Relaxed structures: P63/mmc Ti2AlN(0001) on Cmce KO(110)

16 cells of Ti2AlN(0001) on 4 of KO(110), with [14-50] along [1-1-2]; the film is strained by +4.5% and −3.8% in the plane and −0.1% along its normal. The learned potential PET-MAD placed the film on the substrate, for up to three pairs of terminations. DFT then relaxed up to 6 Å on each side of the interface, with the rest of the substrate held and the rest of the film rigid, and the same atoms of each slab alone.

The interface (32 Al, 64 K, 32 N, 64 O and 64 Ti atoms), relaxed in r2SCAN+rVV10:
256
Lattice="4.8002 6.4235 0 -14.4006 6.4235 0 0 0 44.8" pbc="T T F"
K -10.699 5.008 6.664
K -5.898 5.008 6.664
K -1.098 5.008 6.664
K 3.702 5.008 6.664
O -13.092 5.947 6.822
O -8.292 5.947 6.822
O -3.492 5.947 6.822
O 1.308 5.947 6.822
K -0.088 1.607 7.509
K -9.688 8.031 7.509
K -4.888 8.031 7.509
K -0.088 8.031 7.509
O -12.178 6.856 7.607
O -7.378 6.856 7.607
O -2.578 6.856 7.607
O 2.223 6.856 7.607
O -5.748 3.647 9.013
O -0.948 3.647 9.013
O -10.549 10.071 9.013
O -5.749 10.071 9.013
K -8.173 4.822 9.13
K -3.373 4.822 9.13
K 1.427 4.822 9.13
K -8.173 11.245 9.13
K -2.456 1.616 9.948
O -4.888 2.761 9.886
O -0.088 2.761 9.886
K -12.056 8.04 9.948
K -7.256 8.04 9.948
K -2.456 8.04 9.948
O -9.689 9.185 9.886
O -4.888 9.185 9.886
K -10.489 4.818 11.466
K -5.689 4.818 11.466
K -0.889 4.818 11.466
O -12.88 5.98 11.476
O -8.079 5.98 11.476
O -3.279 5.98 11.476
O 1.521 5.98 11.476
K -10.489 11.241 11.466
K 0.014 1.606 12.337
O -11.996 6.867 12.327
O -7.196 6.867 12.327
O -2.396 6.867 12.327
O 2.404 6.867 12.327
K -9.586 8.029 12.337
K -4.786 8.029 12.337
K 0.014 8.029 12.337
O -5.592 3.655 13.874
O -0.792 3.655 13.874
K -8.002 4.818 13.864
K -3.202 4.818 13.864
K 1.599 4.818 13.864
O -10.392 10.079 13.874
O -5.592 10.079 13.874
K -8.002 11.241 13.864
K -2.298 1.606 14.735
O -4.708 2.768 14.726
O 0.092 2.768 14.726
K -11.899 8.029 14.735
K -7.099 8.029 14.735
K -2.298 8.029 14.735
O -9.509 9.192 14.726
O -4.708 9.192 14.726
K -10.314 4.818 16.263
K -5.514 4.818 16.263
K -0.714 4.818 16.263
O -12.705 5.98 16.273
O -7.904 5.98 16.273
O -3.104 5.98 16.273
O 1.696 5.98 16.273
K -10.314 11.241 16.263
K 0.189 1.606 17.134
O -11.821 6.867 17.124
O -7.021 6.867 17.124
O -2.221 6.867 17.124
O 2.579 6.867 17.124
K -9.411 8.029 17.134
K -4.611 8.029 17.134
K 0.189 8.029 17.134
O -5.417 3.655 18.671
O -0.617 3.655 18.671
K -7.827 4.818 18.662
K -3.027 4.818 18.662
K 1.774 4.818 18.662
O -10.217 10.079 18.671
O -5.417 10.079 18.671
K -7.827 11.241 18.662
O 0.292 2.753 19.443
O -4.549 2.769 19.532
K -11.74 8.046 19.488
K -6.923 8.022 19.455
K -2.092 8.022 19.475
O -9.348 9.2 19.532
O -4.542 9.2 19.509
K -2.129 1.622 19.594
K -0.588 4.883 20.956
K -10.104 4.827 21.082
O 1.872 5.917 21.061
O -12.451 5.971 21.084
O -7.691 5.967 21.089
O -3.008 6.056 21.054
K -5.316 4.717 21.168
K -10.149 11.196 21.215
K -4.465 8.025 21.728
K 0.329 1.601 21.765
K -9.136 8.024 21.843
O -11.593 6.921 21.868
O -6.797 6.892 21.854
O -2.151 6.971 21.88
O 2.699 6.777 21.962
K 0.354 7.924 22.042
O -0.553 3.568 23.044
O -5.085 10.246 23.49
K 1.523 4.839 23.609
K -2.694 4.873 23.551
K -7.513 11.488 23.626
O -5.202 3.62 23.657
K -7.628 5.126 23.661
O -9.566 10.015 23.675
K -11.318 8.207 24.046
K -6.495 8.232 24.022
K -2.292 8.396 24.014
K -1.844 1.761 24.055
O -4.653 2.664 24.696
O -8.74 9.272 24.704
O -4.582 9.868 24.886
O 1.484 2.841 25.869
Al -4.838 2.848 26.557
Al -8.657 9.549 26.578
Al -5.198 10.337 26.621
Al 0.278 1.621 26.87
Al 0.92 4.294 26.9
Al -4.093 5.569 26.909
Al -12.279 5.919 26.947
Al -1.151 6.283 26.92
Al -9.281 6.685 26.902
Al -10.461 11.687 26.904
Al -1.946 3.54 26.982
Al -7.12 4.691 26.96
Al 1.827 7.016 26.97
Al -6.278 7.384 27.006
Al -3.221 8.21 27.012
Al -11.496 8.777 27.017
Ti -6.672 9.195 28.987
Ti -3.359 2.363 29.08
Ti -0.347 3.164 29.142
Ti -5.436 4.359 29.08
Ti -10.543 5.546 29.104
Ti -1.514 7.985 29.105
Ti -9.638 8.375 29.055
Ti -3.665 9.974 29.072
Ti -8.758 11.18 29.098
Ti 2.659 3.995 29.151
Ti -2.45 5.177 29.161
Ti 0.548 5.967 29.161
Ti -7.556 6.342 29.154
Ti 3.569 6.792 29.153
Ti -4.542 7.157 29.162
Ti -12.637 7.566 29.156
N -7.958 7.995 30.246
N -7.06 10.785 30.247
N -1.666 1.981 30.293
N 1.354 2.773 30.305
N -6.76 3.173 30.264
N -3.756 3.972 30.286
N -0.756 4.777 30.31
N -8.864 5.16 30.278
N 2.255 5.601 30.306
N -5.858 5.963 30.29
N -13.953 6.367 30.289
N -2.842 6.8 30.297
N -10.94 7.172 30.271
N 0.152 7.591 30.288
N -4.979 8.795 30.251
N -10.053 9.988 30.267
Ti -5.06 2.788 31.433
Ti -2.061 3.588 31.448
Ti -7.166 4.777 31.434
Ti -12.264 5.98 31.437
Ti -9.268 6.792 31.433
Ti -6.27 7.609 31.423
Ti -3.262 8.41 31.437
Ti -11.348 8.793 31.442
Ti -8.356 9.599 31.408
Ti -5.373 10.399 31.415
Ti 0.044 1.574 31.458
Ti 0.94 4.391 31.463
Ti -4.169 5.59 31.454
Ti -1.165 6.405 31.464
Ti 1.837 7.21 31.453
Ti -10.461 11.605 31.451
Al -3.364 2.454 33.665
Al -0.364 3.257 33.665
Al 2.636 4.06 33.665
Al -5.464 4.461 33.665
Al -2.464 5.264 33.665
Al -10.564 5.665 33.665
Al 0.536 6.067 33.665
Al -7.564 6.468 33.665
Al 3.536 6.87 33.665
Al -4.564 7.271 33.665
Al -12.664 7.673 33.665
Al -1.564 8.074 33.665
Al -9.664 8.476 33.665
Al -6.664 9.279 33.665
Al -3.664 10.082 33.665
Al -8.764 11.286 33.665
Ti 0.036 1.612 35.884
Ti -5.064 2.816 35.884
Ti -2.064 3.619 35.884
Ti 0.936 4.422 35.884
Ti -7.164 4.824 35.884
Ti -4.164 5.627 35.884
Ti -12.265 6.028 35.884
Ti -1.164 6.43 35.884
Ti -9.264 6.831 35.884
Ti 1.836 7.233 35.884
Ti -6.264 7.634 35.884
Ti -3.264 8.437 35.884
Ti -11.364 8.838 35.884
Ti -8.364 9.641 35.884
Ti -5.364 10.444 35.884
Ti -10.464 11.649 35.884
N -1.664 2.004 37.037
N 1.336 2.807 37.037
N -6.764 3.208 37.037
N -3.764 4.011 37.037
N -0.764 4.814 37.037
N -8.864 5.215 37.037
N 2.236 5.617 37.037
N -5.864 6.018 37.037
N -13.965 6.42 37.037
N -2.864 6.821 37.037
N -10.965 7.223 37.037
N 0.136 7.624 37.037
N -7.964 8.026 37.037
N -4.964 8.829 37.037
N -10.065 10.033 37.037
N -7.064 10.836 37.037
Ti -3.365 2.398 38.183
Ti -0.364 3.201 38.183
Ti 2.636 4.004 38.183
Ti -5.465 4.406 38.183
Ti -2.465 5.209 38.183
Ti -10.565 5.61 38.183
Ti 0.535 6.011 38.183
Ti -7.565 6.413 38.183
Ti 3.536 6.814 38.183
Ti -4.565 7.216 38.183
Ti -12.665 7.617 38.183
Ti -1.565 8.019 38.183
Ti -9.665 8.42 38.183
Ti -6.665 9.223 38.183
Ti -3.665 10.026 38.183
Ti -8.765 11.231 38.183

The strained slab of P63/mmc Ti2AlN(0001) alone (32 Al, 32 N and 64 Ti atoms), relaxed in r2SCAN+rVV10:
128
Lattice="4.8002 6.4235 0 -14.4006 6.4235 0 0 0 25.6" pbc="T T F"
Al 0.064 1.476 7.151
Al -5.037 2.681 7.152
Al -2.036 3.484 7.151
Al 0.964 4.287 7.151
Al -7.137 4.688 7.151
Al -4.136 5.491 7.151
Al -12.237 5.893 7.151
Al -1.136 6.294 7.152
Al -9.236 6.695 7.151
Al 1.864 7.097 7.151
Al -6.236 7.498 7.151
Al -3.236 8.302 7.152
Al -11.337 8.703 7.151
Al -8.336 9.506 7.151
Al -5.336 10.309 7.152
Al -10.436 11.513 7.152
Ti -3.34 2.326 9.368
Ti -0.34 3.129 9.368
Ti 2.66 3.932 9.368
Ti -5.44 4.333 9.368
Ti -2.44 5.136 9.368
Ti -10.54 5.537 9.368
Ti 0.56 5.939 9.368
Ti -7.54 6.34 9.368
Ti 3.56 6.742 9.368
Ti -4.54 7.143 9.368
Ti -12.64 7.545 9.368
Ti -1.54 7.946 9.368
Ti -9.64 8.348 9.368
Ti -6.64 9.151 9.368
Ti -3.64 9.954 9.368
Ti -8.74 11.158 9.368
N -1.646 1.936 10.543
N 1.354 2.739 10.543
N -6.746 3.141 10.543
N -3.746 3.944 10.543
N -0.746 4.747 10.543
N -8.846 5.148 10.543
N 2.254 5.55 10.543
N -5.846 5.951 10.543
N -13.947 6.352 10.543
N -2.846 6.754 10.543
N -10.946 7.155 10.543
N 0.154 7.557 10.543
N -7.946 7.958 10.543
N -4.946 8.761 10.543
N -10.046 9.966 10.543
N -7.046 10.769 10.543
Ti 0.05 1.548 11.7
Ti -5.051 2.752 11.7
Ti -2.05 3.555 11.7
Ti 0.95 4.358 11.7
Ti -7.151 4.76 11.7
Ti -4.151 5.563 11.7
Ti -12.251 5.964 11.7
Ti -1.15 6.366 11.7
Ti -9.251 6.767 11.7
Ti 1.85 7.169 11.7
Ti -6.251 7.57 11.7
Ti -3.251 8.373 11.7
Ti -11.351 8.774 11.7
Ti -8.351 9.577 11.7
Ti -5.351 10.38 11.7
Ti -10.451 11.585 11.7
Al -3.349 2.411 13.921
Al -0.349 3.214 13.921
Al 2.651 4.017 13.921
Al -5.449 4.418 13.921
Al -2.449 5.221 13.921
Al -10.549 5.622 13.921
Al 0.551 6.024 13.921
Al -7.549 6.426 13.921
Al 3.552 6.827 13.921
Al -4.549 7.228 13.921
Al -12.649 7.63 13.921
Al -1.549 8.031 13.921
Al -9.649 8.433 13.921
Al -6.649 9.236 13.921
Al -3.649 10.039 13.921
Al -8.749 11.243 13.921
Ti 0.051 1.569 16.14
Ti -5.049 2.773 16.14
Ti -2.049 3.576 16.14
Ti 0.951 4.379 16.14
Ti -7.149 4.781 16.14
Ti -4.149 5.584 16.14
Ti -12.249 5.985 16.14
Ti -1.149 6.387 16.14
Ti -9.249 6.788 16.14
Ti 1.851 7.19 16.14
Ti -6.249 7.591 16.14
Ti -3.249 8.394 16.14
Ti -11.349 8.795 16.14
Ti -8.349 9.598 16.14
Ti -5.349 10.401 16.14
Ti -10.449 11.606 16.14
N -1.649 1.961 17.292
N 1.351 2.764 17.292
N -6.749 3.165 17.292
N -3.749 3.968 17.292
N -0.749 4.771 17.292
N -8.849 5.173 17.292
N 2.251 5.574 17.292
N -5.849 5.975 17.292
N -13.949 6.377 17.292
N -2.849 6.778 17.292
N -10.949 7.18 17.292
N 0.151 7.581 17.292
N -7.949 7.983 17.292
N -4.949 8.786 17.292
N -10.049 9.99 17.292
N -7.049 10.793 17.292
Ti -3.349 2.355 18.439
Ti -0.349 3.158 18.439
Ti 2.651 3.961 18.439
Ti -5.449 4.363 18.439
Ti -2.449 5.166 18.439
Ti -10.55 5.567 18.439
Ti 0.551 5.968 18.439
Ti -7.549 6.37 18.439
Ti 3.551 6.771 18.439
Ti -4.549 7.173 18.439
Ti -12.65 7.574 18.439
Ti -1.549 7.976 18.439
Ti -9.65 8.377 18.439
Ti -6.649 9.18 18.439
Ti -3.649 9.983 18.439
Ti -8.75 11.188 18.439
